Relaxed structures from a DFT study of the reaction SiH4(g) → SiH3* + H* (dissociative adsorption; SiH3 goes to the Ge atom and H to the Si atom) at neighbouring atoms of two dimers in one row (bare Si and bare Ge) on clean Si(001)-2×1

They can include metastable forms and reference structures, such as a clean host or a free molecule. Learned potentials proposed many of the starting structures, and made any amorphous part.

A slab (GeH36Si112), relaxed in r2SCAN+rVV10 with the first 64 atoms held:
149
Lattice="15.3748 0 0 0 15.3748 0 0 0 25" pbc="T T F"
H 1.922 0.789 6
H 5.766 0.789 6
H 9.609 0.789 6
H 13.453 0.789 6
H 1.922 3.055 6
H 5.766 3.055 6
H 9.609 3.055 6
H 13.453 3.055 6
H 1.922 4.633 6
H 5.766 4.633 6
H 9.609 4.633 6
H 13.453 4.633 6
H 1.922 6.899 6
H 5.766 6.899 6
H 9.609 6.899 6
H 13.453 6.899 6
H 1.922 8.476 6
H 5.766 8.476 6
H 9.609 8.476 6
H 13.453 8.476 6
H 1.922 10.742 6
H 5.766 10.742 6
H 9.609 10.742 6
H 13.453 10.742 6
H 1.922 12.32 6
H 5.766 12.32 6
H 9.609 12.32 6
H 13.453 12.32 6
H 1.922 14.586 6
H 5.766 14.586 6
H 9.609 14.586 6
H 13.453 14.586 6
Si 1.922 1.922 6.968
Si 5.766 1.922 6.968
Si 9.609 1.922 6.968
Si 13.453 1.922 6.968
Si 1.922 5.766 6.968
Si 5.766 5.766 6.968
Si 9.609 5.766 6.968
Si 13.453 5.766 6.968
Si 1.922 9.609 6.968
Si 5.766 9.609 6.968
Si 9.609 9.609 6.968
Si 13.453 9.609 6.968
Si 1.922 13.453 6.968
Si 5.766 13.453 6.968
Si 9.609 13.453 6.968
Si 13.453 13.453 6.968
Si 0 1.922 8.327
Si 3.844 1.922 8.327
Si 7.687 1.922 8.327
Si 11.531 1.922 8.327
Si 0 5.766 8.327
Si 3.844 5.766 8.327
Si 7.687 5.766 8.327
Si 11.531 5.766 8.327
Si 0 9.609 8.327
Si 3.844 9.609 8.327
Si 7.687 9.609 8.327
Si 11.531 9.609 8.327
Si 0 13.453 8.327
Si 3.844 13.453 8.327
Si 7.687 13.453 8.327
Si 11.531 13.453 8.327
Si 3.908 0.001 9.68
Si 7.673 -0.001 9.688
Si 11.589 -0.001 9.686
Si 15.357 0.001 9.685
Si 3.861 3.844 9.686
Si 7.625 3.845 9.683
Si 11.547 3.841 9.682
Si 15.31 3.844 9.682
Si 3.908 7.687 9.679
Si 7.674 7.689 9.687
Si 11.595 7.689 9.681
Si 15.358 7.687 9.683
Si 3.862 11.53 9.687
Si 7.624 11.53 9.684
Si 11.547 11.533 9.682
Si 15.312 11.531 9.68
Si 1.954 0 10.938
Si 1.89 3.846 10.941
Si 9.582 3.842 10.939
Si 1.954 7.688 10.937
Si 9.644 7.695 10.945
Si 1.891 11.53 10.941
Si 9.582 11.53 10.94
Si 9.637 15.367 10.957
Si 5.792 0.002 11.14
Si 13.479 0.001 11.14
Si 5.737 3.846 11.144
Si 13.422 3.842 11.138
Si 5.791 7.687 11.137
Si 13.481 7.686 11.136
Si 5.738 11.529 11.146
Si 13.425 11.533 11.135
Si 1.92 1.922 12.267
Si 9.603 1.923 12.273
Si 1.918 5.77 12.268
Si 9.613 5.764 12.256
Si 1.921 9.606 12.268
Si 9.607 9.62 12.272
Si 9.599 13.439 12.283
Si 1.922 13.453 12.266
Si 13.448 1.922 12.549
Si 13.44 5.763 12.543
Si 13.445 9.611 12.537
Si 5.766 13.456 12.548
Si 13.453 13.453 12.545
Si 5.766 1.923 12.551
Si 5.769 5.77 12.552
Si 5.769 9.601 12.55
Si 3.737 1.815 13.803
Si 11.42 1.821 13.805
Si 0.102 2.026 13.801
Si 7.788 2.037 13.812
Si 0.091 5.652 13.794
Si 7.817 5.672 13.773
Si 3.735 5.875 13.804
Si 11.418 5.887 13.801
Si 3.737 9.5 13.803
Si 11.43 9.498 13.802
Si 0.094 9.721 13.791
Si 7.806 9.697 13.787
Si 0.105 13.346 13.799
Si 7.78 13.346 13.817
Si 11.43 13.543 13.803
Si 3.738 13.563 13.801
Si 0.99 -0.001 14.536
Si 8.667 0 14.528
Si 2.85 3.844 14.534
Si 10.537 3.857 14.53
Si 0.953 7.686 14.524
Si 2.855 11.532 14.532
Si 10.558 11.518 14.55
Si 8.627 7.686 14.675
Si 8.312 3.867 15.248
Si 10.89 15.369 15.244
Si 3.215 0.001 15.263
Si 0.624 3.843 15.257
Si 3.173 7.688 15.255
Si 10.942 7.692 15.303
Si 0.631 11.529 15.253
Ge 8.267 11.511 15.391
H 5.947 6.445 16.23
H 5.965 8.929 16.33
H 8.023 7.67 16.39
Si 6.527 7.661 16.827
H 6.596 7.6 18.304

A slab (GeH36Si112), relaxed in r2SCAN+rVV10 with the first 64 atoms held:
149
Lattice="15.3748 0 0 0 15.3748 0 0 0 25" pbc="T T F"
H 1.922 0.789 6
H 5.766 0.789 6
H 9.609 0.789 6
H 13.453 0.789 6
H 1.922 3.055 6
H 5.766 3.055 6
H 9.609 3.055 6
H 13.453 3.055 6
H 1.922 4.633 6
H 5.766 4.633 6
H 9.609 4.633 6
H 13.453 4.633 6
H 1.922 6.899 6
H 5.766 6.899 6
H 9.609 6.899 6
H 13.453 6.899 6
H 1.922 8.476 6
H 5.766 8.476 6
H 9.609 8.476 6
H 13.453 8.476 6
H 1.922 10.742 6
H 5.766 10.742 6
H 9.609 10.742 6
H 13.453 10.742 6
H 1.922 12.32 6
H 5.766 12.32 6
H 9.609 12.32 6
H 13.453 12.32 6
H 1.922 14.586 6
H 5.766 14.586 6
H 9.609 14.586 6
H 13.453 14.586 6
Si 1.922 1.922 6.968
Si 5.766 1.922 6.968
Si 9.609 1.922 6.968
Si 13.453 1.922 6.968
Si 1.922 5.766 6.968
Si 5.766 5.766 6.968
Si 9.609 5.766 6.968
Si 13.453 5.766 6.968
Si 1.922 9.609 6.968
Si 5.766 9.609 6.968
Si 9.609 9.609 6.968
Si 13.453 9.609 6.968
Si 1.922 13.453 6.968
Si 5.766 13.453 6.968
Si 9.609 13.453 6.968
Si 13.453 13.453 6.968
Si 0 1.922 8.327
Si 3.844 1.922 8.327
Si 7.687 1.922 8.327
Si 11.531 1.922 8.327
Si 0 5.766 8.327
Si 3.844 5.766 8.327
Si 7.687 5.766 8.327
Si 11.531 5.766 8.327
Si 0 9.609 8.327
Si 3.844 9.609 8.327
Si 7.687 9.609 8.327
Si 11.531 9.609 8.327
Si 0 13.453 8.327
Si 3.844 13.453 8.327
Si 7.687 13.453 8.327
Si 11.531 13.453 8.327
Si 3.907 0.001 9.681
Si 7.672 -0.001 9.689
Si 11.59 -0.001 9.685
Si 15.358 0 9.684
Si 3.86 3.844 9.685
Si 7.624 3.844 9.683
Si 11.548 3.843 9.683
Si 15.31 3.844 9.682
Si 3.908 7.687 9.679
Si 7.674 7.689 9.687
Si 11.594 7.689 9.683
Si 15.359 7.687 9.684
Si 3.862 11.531 9.686
Si 7.624 11.531 9.683
Si 11.548 11.532 9.684
Si 15.311 11.531 9.68
Si 1.953 0.001 10.94
Si 1.889 3.844 10.94
Si 9.581 3.843 10.94
Si 1.955 7.687 10.938
Si 9.643 7.695 10.948
Si 1.891 11.531 10.939
Si 9.581 11.53 10.94
Si 9.639 15.367 10.954
Si 5.791 0.002 11.14
Si 13.48 0.002 11.139
Si 5.737 3.843 11.142
Si 13.423 3.846 11.14
Si 5.792 7.687 11.137
Si 13.482 7.686 11.138
Si 5.738 11.532 11.144
Si 13.426 11.529 11.137
Si 1.919 1.922 12.267
Si 9.605 1.922 12.272
Si 1.921 5.767 12.266
Si 9.61 5.763 12.261
Si 1.922 9.608 12.266
Si 9.604 9.622 12.276
Si 9.601 13.439 12.281
Si 1.92 13.453 12.265
Si 13.449 1.924 12.547
Si 5.767 5.767 12.548
Si 13.446 5.767 12.549
Si 5.768 9.605 12.547
Si 13.45 9.607 12.543
Si 5.764 13.458 12.55
Si 13.454 13.451 12.542
Si 5.764 1.922 12.552
Si 3.733 1.816 13.803
Si 11.423 1.82 13.802
Si 0.101 2.031 13.801
Si 7.789 2.033 13.81
Si 0.103 5.66 13.8
Si 7.808 5.663 13.776
Si 3.738 5.874 13.801
Si 11.418 5.883 13.803
Si 3.74 9.502 13.799
Si 11.43 9.501 13.804
Si 0.104 9.713 13.798
Si 7.798 9.709 13.789
Si 0.103 13.343 13.799
Si 7.782 13.351 13.814
Si 11.433 13.544 13.801
Si 3.735 13.562 13.801
Si 0.978 0 14.536
Si 8.68 0.001 14.525
Si 2.849 3.846 14.534
Si 10.539 3.853 14.532
Si 0.989 7.687 14.538
Si 2.852 11.531 14.532
Si 10.561 11.521 14.554
Si 8.607 7.687 14.657
Si 8.314 3.859 15.249
Si 10.903 15.369 15.246
Si 3.201 0.001 15.257
Si 0.625 3.846 15.259
Si 3.217 7.689 15.261
Si 10.919 7.692 15.288
Si 0.628 11.528 15.256
Ge 8.267 11.521 15.393
H 7.689 7.659 16.216
Si 8.163 7.678 17.691
H 8.956 6.456 17.905
H 8.917 8.929 17.884
H 6.878 7.666 18.427

A slab (GeH36Si112), relaxed in r2SCAN+rVV10 with the first 64 atoms held:
149
Lattice="15.3748 0 0 0 15.3748 0 0 0 25" pbc="T T F"
H 1.922 0.789 6
H 5.766 0.789 6
H 9.609 0.789 6
H 13.453 0.789 6
H 1.922 3.055 6
H 5.766 3.055 6
H 9.609 3.055 6
H 13.453 3.055 6
H 1.922 4.633 6
H 5.766 4.633 6
H 9.609 4.633 6
H 13.453 4.633 6
H 1.922 6.899 6
H 5.766 6.899 6
H 9.609 6.899 6
H 13.453 6.899 6
H 1.922 8.476 6
H 5.766 8.476 6
H 9.609 8.476 6
H 13.453 8.476 6
H 1.922 10.742 6
H 5.766 10.742 6
H 9.609 10.742 6
H 13.453 10.742 6
H 1.922 12.32 6
H 5.766 12.32 6
H 9.609 12.32 6
H 13.453 12.32 6
H 1.922 14.586 6
H 5.766 14.586 6
H 9.609 14.586 6
H 13.453 14.586 6
Si 1.922 1.922 6.968
Si 5.766 1.922 6.968
Si 9.609 1.922 6.968
Si 13.453 1.922 6.968
Si 1.922 5.766 6.968
Si 5.766 5.766 6.968
Si 9.609 5.766 6.968
Si 13.453 5.766 6.968
Si 1.922 9.609 6.968
Si 5.766 9.609 6.968
Si 9.609 9.609 6.968
Si 13.453 9.609 6.968
Si 1.922 13.453 6.968
Si 5.766 13.453 6.968
Si 9.609 13.453 6.968
Si 13.453 13.453 6.968
Si 0 1.922 8.327
Si 3.844 1.922 8.327
Si 7.687 1.922 8.327
Si 11.531 1.922 8.327
Si 0 5.766 8.327
Si 3.844 5.766 8.327
Si 7.687 5.766 8.327
Si 11.531 5.766 8.327
Si 0 9.609 8.327
Si 3.844 9.609 8.327
Si 7.687 9.609 8.327
Si 11.531 9.609 8.327
Si 0 13.453 8.327
Si 3.844 13.453 8.327
Si 7.687 13.453 8.327
Si 11.531 13.453 8.327
Si 3.907 0.001 9.681
Si 7.672 -0.001 9.688
Si 11.59 -0.001 9.685
Si 15.358 0 9.684
Si 3.86 3.843 9.685
Si 7.625 3.844 9.683
Si 11.548 3.842 9.683
Si 15.31 3.844 9.681
Si 3.908 7.687 9.679
Si 7.674 7.689 9.688
Si 11.594 7.689 9.682
Si 15.359 7.687 9.684
Si 3.862 11.531 9.686
Si 7.624 11.531 9.683
Si 11.548 11.532 9.684
Si 15.311 11.531 9.68
Si 1.953 0.001 10.939
Si 1.889 3.844 10.939
Si 9.581 3.843 10.94
Si 1.955 7.687 10.938
Si 9.644 7.696 10.949
Si 1.891 11.531 10.939
Si 9.581 11.53 10.941
Si 9.638 15.368 10.953
Si 5.791 0.002 11.141
Si 13.481 0.001 11.138
Si 5.737 3.843 11.143
Si 13.424 3.845 11.14
Si 5.792 7.687 11.137
Si 13.482 7.686 11.138
Si 5.738 11.532 11.144
Si 13.426 11.529 11.137
Si 1.918 1.922 12.267
Si 9.605 1.922 12.272
Si 1.921 5.766 12.266
Si 9.611 5.764 12.261
Si 1.922 9.609 12.265
Si 9.605 9.622 12.277
Si 9.601 13.441 12.28
Si 1.919 13.453 12.266
Si 13.449 1.923 12.546
Si 5.767 5.767 12.548
Si 13.447 5.766 12.548
Si 5.768 9.605 12.547
Si 13.451 9.607 12.543
Si 13.454 13.451 12.541
Si 5.763 1.922 12.553
Si 5.763 13.459 12.55
Si 3.733 1.815 13.805
Si 11.424 1.817 13.802
Si 0.1 2.031 13.801
Si 7.79 2.033 13.812
Si 0.103 5.659 13.799
Si 7.809 5.663 13.775
Si 3.738 5.873 13.801
Si 11.42 5.881 13.802
Si 3.739 9.503 13.799
Si 11.431 9.499 13.806
Si 0.104 9.713 13.797
Si 7.798 9.709 13.79
Si 0.102 13.343 13.798
Si 7.782 13.353 13.813
Si 11.433 13.543 13.799
Si 3.734 13.563 13.802
Si 0.977 -0.001 14.536
Si 8.681 0.002 14.526
Si 2.848 3.846 14.535
Si 10.54 3.851 14.531
Si 0.989 7.686 14.537
Si 2.851 11.531 14.532
Si 10.562 11.519 14.554
Si 8.608 7.687 14.657
Si 8.315 3.86 15.249
Si 10.905 15.367 15.247
Si 3.2 0.001 15.26
Si 0.624 3.846 15.259
Si 3.216 7.689 15.26
Si 10.921 7.688 15.289
Si 0.626 11.528 15.256
Ge 8.268 11.524 15.392
H 7.692 7.638 16.216
Si 8.164 7.738 17.688
H 8.928 8.99 17.819
H 8.947 6.522 17.968
H 6.878 7.776 18.421

A slab (GeH38Si112), relaxed in r2SCAN+rVV10 with the first 64 atoms held:
151
Lattice="15.3748 0 0 0 15.3748 0 0 0 25" pbc="T T F"
H 1.922 0.789 6
H 5.766 0.789 6
H 9.609 0.789 6
H 13.453 0.789 6
H 1.922 3.055 6
H 5.766 3.055 6
H 9.609 3.055 6
H 13.453 3.055 6
H 1.922 4.633 6
H 5.766 4.633 6
H 9.609 4.633 6
H 13.453 4.633 6
H 1.922 6.899 6
H 5.766 6.899 6
H 9.609 6.899 6
H 13.453 6.899 6
H 1.922 8.476 6
H 5.766 8.476 6
H 9.609 8.476 6
H 13.453 8.476 6
H 1.922 10.742 6
H 5.766 10.742 6
H 9.609 10.742 6
H 13.453 10.742 6
H 1.922 12.32 6
H 5.766 12.32 6
H 9.609 12.32 6
H 13.453 12.32 6
H 1.922 14.586 6
H 5.766 14.586 6
H 9.609 14.586 6
H 13.453 14.586 6
Si 1.922 1.922 6.968
Si 5.766 1.922 6.968
Si 9.609 1.922 6.968
Si 13.453 1.922 6.968
Si 1.922 5.766 6.968
Si 5.766 5.766 6.968
Si 9.609 5.766 6.968
Si 13.453 5.766 6.968
Si 1.922 9.609 6.968
Si 5.766 9.609 6.968
Si 9.609 9.609 6.968
Si 13.453 9.609 6.968
Si 1.922 13.453 6.968
Si 5.766 13.453 6.968
Si 9.609 13.453 6.968
Si 13.453 13.453 6.968
Si 0 1.922 8.327
Si 3.844 1.922 8.327
Si 7.687 1.922 8.327
Si 11.531 1.922 8.327
Si 0 5.766 8.327
Si 3.844 5.766 8.327
Si 7.687 5.766 8.327
Si 11.531 5.766 8.327
Si 0 9.609 8.327
Si 3.844 9.609 8.327
Si 7.687 9.609 8.327
Si 11.531 9.609 8.327
Si 0 13.453 8.327
Si 3.844 13.453 8.327
Si 7.687 13.453 8.327
Si 11.531 13.453 8.327
Si 3.903 0.003 9.677
Si 7.675 0.002 9.687
Si 11.589 0 9.687
Si 15.353 0 9.688
Si 3.864 3.844 9.687
Si 7.63 3.845 9.687
Si 11.545 3.842 9.687
Si 15.314 3.841 9.68
Si 3.903 7.686 9.678
Si 7.664 7.688 9.681
Si 11.585 7.689 9.683
Si 15.356 7.687 9.686
Si 3.864 11.531 9.684
Si 7.636 11.529 9.684
Si 11.555 11.531 9.682
Si 15.314 11.532 9.68
Si 1.951 0 10.938
Si 1.892 3.843 10.941
Si 1.951 7.687 10.941
Si 9.627 7.697 10.942
Si 1.894 11.532 10.938
Si 9.594 11.521 10.945
Si 9.584 3.848 10.957
Si 9.638 15.373 10.957
Si 5.788 0.01 11.13
Si 5.741 3.848 11.145
Si 13.428 3.834 11.134
Si 5.784 7.681 11.134
Si 13.474 7.689 11.137
Si 5.744 11.528 11.135
Si 13.432 11.537 11.138
Si 13.475 15.371 11.149
Si 1.921 1.92 12.266
Si 9.606 1.923 12.291
Si 1.925 5.765 12.268
Si 9.578 5.779 12.261
Si 1.922 9.611 12.266
Si 9.611 9.608 12.27
Si 9.644 13.442 12.261
Si 1.924 13.453 12.265
Si 13.464 5.758 12.531
Si 5.76 9.604 12.537
Si 13.456 9.612 12.541
Si 5.75 13.462 12.526
Si 5.764 1.923 12.552
Si 13.449 1.92 12.557
Si 5.774 5.767 12.556
Si 13.443 13.452 12.561
Si 7.791 13.434 13.736
Si 3.736 1.816 13.803
Si 11.426 1.809 13.83
Si 0.106 2.022 13.803
Si 7.781 2.042 13.825
Si 0.107 5.655 13.8
Si 7.81 5.713 13.799
Si 11.425 5.797 13.755
Si 3.743 5.872 13.802
Si 3.739 9.502 13.798
Si 7.798 9.592 13.757
Si 11.419 9.607 13.773
Si 0.106 9.719 13.799
Si 0.108 13.341 13.797
Si 11.406 13.506 13.808
Si 3.737 13.564 13.802
Si 8.706 0.039 14.545
Si 2.855 3.846 14.539
Si 10.488 3.813 14.546
Si 0.985 7.688 14.533
Si 2.857 11.531 14.533
Si 0.992 15.368 14.538
Si 8.375 7.67 14.985
Si 10.78 7.693 14.998
Ge 8.416 11.523 15.047
Si 10.861 11.543 14.994
Si 8.273 3.876 15.245
Si 10.918 15.348 15.245
Si 3.218 0.002 15.263
Si 0.629 3.84 15.255
Si 3.208 7.688 15.253
Si 0.633 11.531 15.262
H 7.853 7.691 16.383
H 11.335 7.67 16.383
H 11.387 11.522 16.391
H 5.935 11.595 17.023
Si 7.412 11.629 17.193
H 7.8 12.899 17.856
H 7.837 10.478 18.028

A slab (GeH36Si112), relaxed in r2SCAN+rVV10 with the first 64 atoms held:
149
Lattice="15.3748 0 0 0 15.3748 0 0 0 25" pbc="T T F"
H 1.922 0.789 6
H 5.766 0.789 6
H 9.609 0.789 6
H 13.453 0.789 6
H 1.922 3.055 6
H 5.766 3.055 6
H 9.609 3.055 6
H 13.453 3.055 6
H 1.922 4.633 6
H 5.766 4.633 6
H 9.609 4.633 6
H 13.453 4.633 6
H 1.922 6.899 6
H 5.766 6.899 6
H 9.609 6.899 6
H 13.453 6.899 6
H 1.922 8.476 6
H 5.766 8.476 6
H 9.609 8.476 6
H 13.453 8.476 6
H 1.922 10.742 6
H 5.766 10.742 6
H 9.609 10.742 6
H 13.453 10.742 6
H 1.922 12.32 6
H 5.766 12.32 6
H 9.609 12.32 6
H 13.453 12.32 6
H 1.922 14.586 6
H 5.766 14.586 6
H 9.609 14.586 6
H 13.453 14.586 6
Si 1.922 1.922 6.968
Si 5.766 1.922 6.968
Si 9.609 1.922 6.968
Si 13.453 1.922 6.968
Si 1.922 5.766 6.968
Si 5.766 5.766 6.968
Si 9.609 5.766 6.968
Si 13.453 5.766 6.968
Si 1.922 9.609 6.968
Si 5.766 9.609 6.968
Si 9.609 9.609 6.968
Si 13.453 9.609 6.968
Si 1.922 13.453 6.968
Si 5.766 13.453 6.968
Si 9.609 13.453 6.968
Si 13.453 13.453 6.968
Si 0 1.922 8.327
Si 3.844 1.922 8.327
Si 7.687 1.922 8.327
Si 11.531 1.922 8.327
Si 0 5.766 8.327
Si 3.844 5.766 8.327
Si 7.687 5.766 8.327
Si 11.531 5.766 8.327
Si 0 9.609 8.327
Si 3.844 9.609 8.327
Si 7.687 9.609 8.327
Si 11.531 9.609 8.327
Si 0 13.453 8.327
Si 3.844 13.453 8.327
Si 7.687 13.453 8.327
Si 11.531 13.453 8.327
Si 3.901 0.003 9.677
Si 7.671 0.001 9.685
Si 11.588 0 9.687
Si 15.354 0.001 9.686
Si 3.863 3.843 9.686
Si 7.627 3.845 9.685
Si 11.545 3.842 9.686
Si 15.315 3.842 9.678
Si 3.904 7.685 9.678
Si 7.668 7.688 9.685
Si 11.583 7.689 9.686
Si 15.358 7.687 9.684
Si 3.864 11.531 9.684
Si 7.64 11.528 9.689
Si 11.554 11.53 9.684
Si 15.316 11.532 9.679
Si 1.95 0 10.939
Si 1.892 3.842 10.94
Si 1.952 7.686 10.939
Si 1.895 11.532 10.939
Si 9.58 3.846 10.952
Si 9.629 7.692 10.953
Si 9.598 11.516 10.957
Si 9.633 15.37 10.954
Si 5.786 0.012 11.129
Si 13.477 0 11.145
Si 5.738 3.847 11.145
Si 13.429 3.835 11.131
Si 5.784 7.68 11.134
Si 13.477 7.688 11.134
Si 5.744 11.53 11.136
Si 13.434 11.538 11.136
Si 1.921 1.921 12.268
Si 9.605 1.92 12.281
Si 1.924 5.764 12.267
Si 9.573 5.771 12.27
Si 1.923 9.609 12.265
Si 9.606 9.602 12.291
Si 9.639 13.442 12.266
Si 1.921 13.454 12.268
Si 13.473 5.758 12.528
Si 5.754 9.604 12.536
Si 13.47 9.612 12.534
Si 5.745 13.467 12.525
Si 5.763 1.924 12.553
Si 13.452 1.924 12.553
Si 5.771 5.765 12.556
Si 13.45 13.455 12.555
Si 7.784 13.442 13.738
Si 3.734 1.815 13.806
Si 11.425 1.817 13.814
Si 0.107 2.029 13.806
Si 7.784 2.048 13.82
Si 0.111 5.651 13.804
Si 7.802 5.703 13.803
Si 11.439 5.795 13.755
Si 3.739 5.874 13.802
Si 3.736 9.499 13.799
Si 7.782 9.589 13.766
Si 11.447 9.612 13.779
Si 0.112 9.721 13.801
Si 0.106 13.344 13.802
Si 11.419 13.529 13.8
Si 3.734 13.569 13.803
Si 8.714 0.046 14.536
Si 2.849 3.846 14.536
Si 10.493 3.82 14.541
Si 0.991 7.686 14.533
Si 2.858 11.533 14.533
Si 0.992 15.373 14.537
Si 10.758 7.692 14.938
Si 10.845 11.556 14.93
Si 8.359 7.663 14.984
Ge 8.406 11.526 15.046
Si 10.928 15.364 15.243
Si 3.216 0.003 15.273
Si 0.626 3.841 15.272
Si 8.277 3.872 15.256
Si 3.214 7.688 15.264
Si 0.634 11.532 15.266
H 7.853 7.681 16.387
H 5.966 11.629 17.072
Si 7.446 11.644 17.212
H 7.863 12.909 17.866
H 7.873 10.488 18.038
